Relaxed point defects in Ni9Al6Si10 (R-3m)

Each is one defect in a periodic cell, named by the atoms that it adds and removes. Nearby atoms may have rearranged, and its site needn't be the most stable one. Unless it was free, the lattice is the bulk crystal's, which may come from another functional.

One Ni vacancy (Al42Ni62Si70), relaxed in r2SCAN:
174
Lattice="-9.7158 -3.3656 0 7.7726 -6.7313 0 -7.7726 -2.2438 25.0242" pbc="T T T"
Ni -1.944 -10.096 0.005
Ni -3.886 -6.731 0.001
Ni 0 -6.732 0.001
Ni 3.886 -6.733 0.005
Ni -5.83 -3.366 0.001
Ni -1.942 -3.365 0.005
Ni 1.943 -3.367 0.001
Si -1.943 -7.852 0.811
Si 1.942 -7.854 0.81
Si -7.774 -4.488 0.808
Si -3.886 -4.487 0.808
Si 0 -4.489 0.81
Si 3.886 -4.489 0.808
Si -1.944 -1.122 0.821
Al -3.882 -6.735 2.369
Al 0.001 -6.732 2.369
Al 3.889 -6.735 2.373
Al -9.717 -3.366 2.373
Al -5.827 -3.363 2.369
Al -1.94 -3.364 2.373
Al 1.942 -3.368 2.369
Ni -5.829 -7.854 3.198
Ni -1.938 -7.851 3.206
Ni 1.94 -7.853 3.206
Ni -7.77 -4.488 3.198
Ni -3.885 -4.49 3.198
Ni 0.003 -4.493 3.206
Ni -1.941 -1.123 3.224
Si -3.884 -8.974 3.91
Si -0.003 -8.978 3.936
Si -5.829 -5.611 3.93
Si -1.942 -5.607 3.936
Si 1.947 -5.613 3.936
Si -3.889 -2.245 3.91
Si 0.003 -2.248 3.91
Si -5.822 -7.862 5.422
Si 1.922 -7.871 5.43
Si -1.947 -7.828 5.43
Si -7.784 -4.491 5.422
Si -3.883 -4.479 5.422
Si 0.025 -4.5 5.43
Si -1.942 -1.123 5.49
Ni -3.881 -8.95 6.226
Ni -3.912 -2.253 6.225
Ni 0.021 -2.264 6.225
Ni -0.059 -8.997 6.269
Ni 1.991 -5.652 6.268
Ni -5.829 -5.611 6.251
Ni -1.932 -5.55 6.269
Al -7.763 -6.753 7.068
Al -3.874 -6.714 7.069
Al 0 -6.732 7.091
Al -5.852 -3.365 7.069
Al 4.059 -6.829 7.196
Al -9.886 -3.468 7.196
Al -1.947 -3.171 7.193
Ni -5.819 -7.881 7.774
Ni -1.945 -7.888 7.775
Ni 1.973 -7.837 7.775
Ni -7.803 -4.486 7.774
Ni -3.871 -4.465 7.774
Ni -0.032 -4.469 7.775
Si 0.002 -8.977 8.677
Si -3.885 -8.909 8.689
Si -9.661 -5.646 8.689
Si -5.831 -5.61 8.673
Si -1.947 -5.613 8.677
Si 1.94 -5.607 8.677
Si -3.948 -2.276 8.688
Al -11.659 -4.487 9.967
Al -5.837 -7.849 10.181
Al -1.934 -7.848 10.181
Al 1.934 -7.847 10.181
Al -7.766 -4.483 10.181
Al -3.886 -4.495 10.181
Al -0.001 -4.498 10.181
Ni -7.775 -8.972 11.001
Ni -3.886 -8.997 10.988
Ni 0.002 -8.976 11
Ni -9.736 -5.6 10.988
Ni -5.83 -5.609 10.995
Ni -1.946 -5.612 11
Ni -3.868 -2.231 10.987
Si -5.826 -10.098 11.725
Si -7.778 -6.726 11.717
Si -3.891 -6.738 11.717
Si -0.002 -6.732 11.727
Si -9.721 -3.37 11.724
Si -5.824 -3.365 11.717
Si -1.946 -3.361 11.724
Si -7.767 -8.978 13.291
Si -3.884 -8.986 13.283
Si -0.003 -8.976 13.291
Si -9.724 -5.603 13.284
Si -5.828 -5.609 13.29
Si -1.94 -5.604 13.291
Si -3.874 -2.238 13.283
Ni -5.827 -10.096 14.017
Ni -7.778 -6.727 14.004
Ni -3.885 -6.739 14.004
Ni 0.001 -6.731 14.014
Ni -9.714 -3.366 14.017
Ni -5.821 -3.362 14.004
Ni -1.943 -3.365 14.017
Al -9.715 -7.853 14.841
Al -5.833 -7.851 14.837
Al -1.943 -7.853 14.841
Al 1.944 -7.853 14.841
Al -11.658 -4.488 14.848
Al -7.768 -4.486 14.837
Al -3.886 -4.492 14.837
Si -5.828 -10.095 16.337
Si -11.658 -6.73 16.337
Si -7.774 -6.729 16.334
Si -3.884 -6.733 16.334
Si 0.002 -6.73 16.337
Si -9.714 -3.365 16.337
Si -5.825 -3.363 16.334
Ni -7.771 -11.218 17.238
Ni -9.715 -7.852 17.238
Ni -5.83 -7.851 17.234
Ni -1.942 -7.853 17.238
Ni -11.658 -4.487 17.242
Ni -7.77 -4.486 17.234
Ni -3.886 -4.489 17.234
Al -7.772 -8.974 17.934
Al -3.887 -8.973 17.934
Al 0.001 -8.974 17.933
Al -13.602 -5.609 17.934
Al -9.714 -5.608 17.934
Al -5.829 -5.608 17.933
Al -1.943 -5.608 17.934
Ni -9.716 -10.095 18.785
Ni -5.829 -10.095 18.784
Ni -11.659 -6.73 18.784
Ni -7.773 -6.729 18.784
Ni -3.887 -6.729 18.784
Ni -9.715 -3.364 18.785
Ni -5.829 -3.364 18.784
Si -7.773 -11.218 19.598
Si -9.715 -7.852 19.598
Si -5.83 -7.851 19.597
Si -1.944 -7.851 19.598
Si -11.659 -4.486 19.6
Si -7.772 -4.486 19.597
Si -3.886 -4.487 19.597
Si -9.717 -10.096 21.109
Si -5.83 -10.095 21.108
Si -11.66 -6.73 21.108
Si -7.774 -6.73 21.108
Si -3.887 -6.731 21.108
Si -9.717 -3.364 21.109
Si -5.831 -3.364 21.108
Ni -7.774 -11.218 21.825
Ni -9.718 -7.852 21.825
Ni -5.831 -7.852 21.824
Ni -1.945 -7.852 21.826
Ni -11.661 -4.487 21.826
Ni -7.774 -4.487 21.825
Ni -3.888 -4.487 21.825
Al -11.661 -8.974 22.659
Al -7.774 -8.974 22.659
Al -3.888 -8.974 22.661
Al -0.002 -8.974 22.661
Al -13.604 -5.609 22.659
Al -9.717 -5.609 22.661
Al -5.831 -5.609 22.659
Si -7.773 -11.219 24.219
Si -13.602 -7.853 24.218
Si -9.716 -7.852 24.22
Si -5.829 -7.854 24.219
Si -1.945 -7.853 24.222
Si -11.658 -4.488 24.222
Si -7.772 -4.486 24.222
